Relaxed structures from a DFT study of CH2CH adsorbed on Al-terminated θ-CuAl2(001)

They can include metastable forms and reference structures, such as a clean host or a free molecule. Learned potentials proposed many of the starting structures, and made any amorphous part.

A slab (Al64C2Cu24H3), relaxed in rev-vdW-DF2 with the first 48 atoms held:
93
Lattice="12.0884 0 0 0 12.0884 0 0 0 22.5" pbc="T T F"
Al 3.979 0.957 6
Al 10.023 0.957 6
Al 0.957 2.065 6
Al 7.001 2.065 6
Al 5.088 3.979 6
Al 11.132 3.979 6
Al 2.065 5.088 6
Al 8.11 5.088 6
Al 3.979 7.001 6
Al 10.023 7.001 6
Al 0.957 8.11 6
Al 7.001 8.11 6
Al 5.088 10.023 6
Al 11.132 10.023 6
Al 2.065 11.132 6
Al 8.11 11.132 6
Cu 0 0 7.218
Cu 6.044 0 7.218
Cu 3.022 3.022 7.218
Cu 9.066 3.022 7.218
Cu 0 6.044 7.218
Cu 6.044 6.044 7.218
Cu 3.022 9.066 7.218
Cu 9.066 9.066 7.218
Al 2.065 0.957 8.435
Al 8.11 0.957 8.435
Al 5.088 2.065 8.435
Al 11.132 2.065 8.435
Al 0.957 3.979 8.435
Al 7.001 3.979 8.435
Al 3.979 5.088 8.435
Al 10.023 5.088 8.435
Al 2.065 7.001 8.435
Al 8.11 7.001 8.435
Al 5.088 8.11 8.435
Al 11.132 8.11 8.435
Al 0.957 10.023 8.435
Al 7.001 10.023 8.435
Al 3.979 11.132 8.435
Al 10.023 11.132 8.435
Cu 0 0 9.653
Cu 6.044 0 9.653
Cu 3.022 3.022 9.653
Cu 9.066 3.022 9.653
Cu 0 6.044 9.653
Cu 6.044 6.044 9.653
Cu 3.022 9.066 9.653
Cu 9.066 9.066 9.653
Al 3.953 0.958 10.815
Al 10.033 0.966 10.846
Al 0.948 2.086 10.81
Al 6.976 2.099 10.815
Al 5.068 4.002 10.82
Al 11.153 3.97 10.81
Al 8.121 5.095 10.815
Al 3.945 6.968 10.839
Al 10.024 6.975 10.816
Al 0.98 8.09 10.82
Al 7.003 8.124 10.821
Al 5.101 10.025 10.821
Al 11.166 9.998 10.815
Al 2.073 11.143 10.815
Al 8.132 11.153 10.801
Al 2.047 5.07 10.935
Cu 6.026 0.025 12.12
Cu 2.999 3.041 12.119
Cu 9.065 3.013 12.126
Cu 0.018 6.022 12.119
Cu 6.043 6.069 12.129
Cu 9.092 9.048 12.12
Cu 3.047 9.066 12.129
Cu 12.08 12.087 12.125
Al 8.131 0.916 13.09
Al 2.043 0.983 13.133
Al 5.096 2.118 13.101
Al 11.256 2.189 13.067
Al 6.977 3.968 13.106
Al 10.049 5.065 13.133
Al 8.191 6.931 13.088
Al 11.185 8.119 13.101
Al 5.206 8.228 13.056
Al 0.946 9.999 13.108
Al 7.048 10.07 13.127
Al 3.909 11.214 13.088
Al 9.985 11.151 13.091
Al 4.08 5.034 13.21
Al 2.01 7.104 13.21
Al 1.009 4.032 13.469
C 2.864 5.888 14.549
C 1.846 4.87 15.093
H 3.428 6.452 15.317
H 2.32 4.086 15.712
H 1.062 5.344 15.712

A slab (Al64C2Cu24H3), relaxed in rev-vdW-DF2 with the first 48 atoms held:
93
Lattice="12.0884 0 0 0 12.0884 0 0 0 22.5" pbc="T T F"
Al 3.979 0.957 6
Al 10.023 0.957 6
Al 0.957 2.065 6
Al 7.001 2.065 6
Al 5.088 3.979 6
Al 11.132 3.979 6
Al 2.065 5.088 6
Al 8.11 5.088 6
Al 3.979 7.001 6
Al 10.023 7.001 6
Al 0.957 8.11 6
Al 7.001 8.11 6
Al 5.088 10.023 6
Al 11.132 10.023 6
Al 2.065 11.132 6
Al 8.11 11.132 6
Cu 0 0 7.218
Cu 6.044 0 7.218
Cu 3.022 3.022 7.218
Cu 9.066 3.022 7.218
Cu 0 6.044 7.218
Cu 6.044 6.044 7.218
Cu 3.022 9.066 7.218
Cu 9.066 9.066 7.218
Al 2.065 0.957 8.435
Al 8.11 0.957 8.435
Al 5.088 2.065 8.435
Al 11.132 2.065 8.435
Al 0.957 3.979 8.435
Al 7.001 3.979 8.435
Al 3.979 5.088 8.435
Al 10.023 5.088 8.435
Al 2.065 7.001 8.435
Al 8.11 7.001 8.435
Al 5.088 8.11 8.435
Al 11.132 8.11 8.435
Al 0.957 10.023 8.435
Al 7.001 10.023 8.435
Al 3.979 11.132 8.435
Al 10.023 11.132 8.435
Cu 0 0 9.653
Cu 6.044 0 9.653
Cu 3.022 3.022 9.653
Cu 9.066 3.022 9.653
Cu 0 6.044 9.653
Cu 6.044 6.044 9.653
Cu 3.022 9.066 9.653
Cu 9.066 9.066 9.653
Al 3.967 0.922 10.816
Al 10.017 0.932 10.785
Al 0.94 2.091 10.788
Al 5.113 3.949 10.802
Al 11.133 3.966 10.8
Al 2.068 5.086 10.824
Al 8.139 5.1 10.807
Al 3.958 6.993 10.827
Al 10.05 7.016 10.827
Al 6.988 8.139 10.803
Al 5.086 10.019 10.822
Al 2.053 11.111 10.818
Al 8.134 11.118 10.796
Al 7.013 2.042 10.877
Al 0.906 8.144 10.87
Al 11.121 10.038 10.891
Cu 0.009 0.048 12.057
Cu 3.017 3.001 12.113
Cu 9.043 2.959 12.143
Cu 6.037 6.05 12.108
Cu 12.078 6.037 12.132
Cu 9.112 9.054 12.136
Cu 2.964 9.054 12.167
Cu 6.089 12.084 12.153
Al 8.403 0.645 13.067
Al 2.088 0.93 13.086
Al 5.11 2.091 13.106
Al 11.129 2.05 13.131
Al 0.912 3.913 13.103
Al 6.952 3.957 13.103
Al 9.966 5.019 13.094
Al 3.995 5.054 13.122
Al 2.137 6.881 13.077
Al 8.08 6.957 13.079
Al 5.13 8.165 13.092
Al 7.02 9.997 13.126
Al 3.965 11.159 13.112
Al 1.059 10.212 13.274
Al 10.728 7.64 13.479
Al 10.346 10.885 13.481
C 11.729 9.991 14.674
C 11.369 8.566 15.124
H 11.998 10.665 15.514
H 0.135 8.018 15.563
H 10.565 8.564 15.884
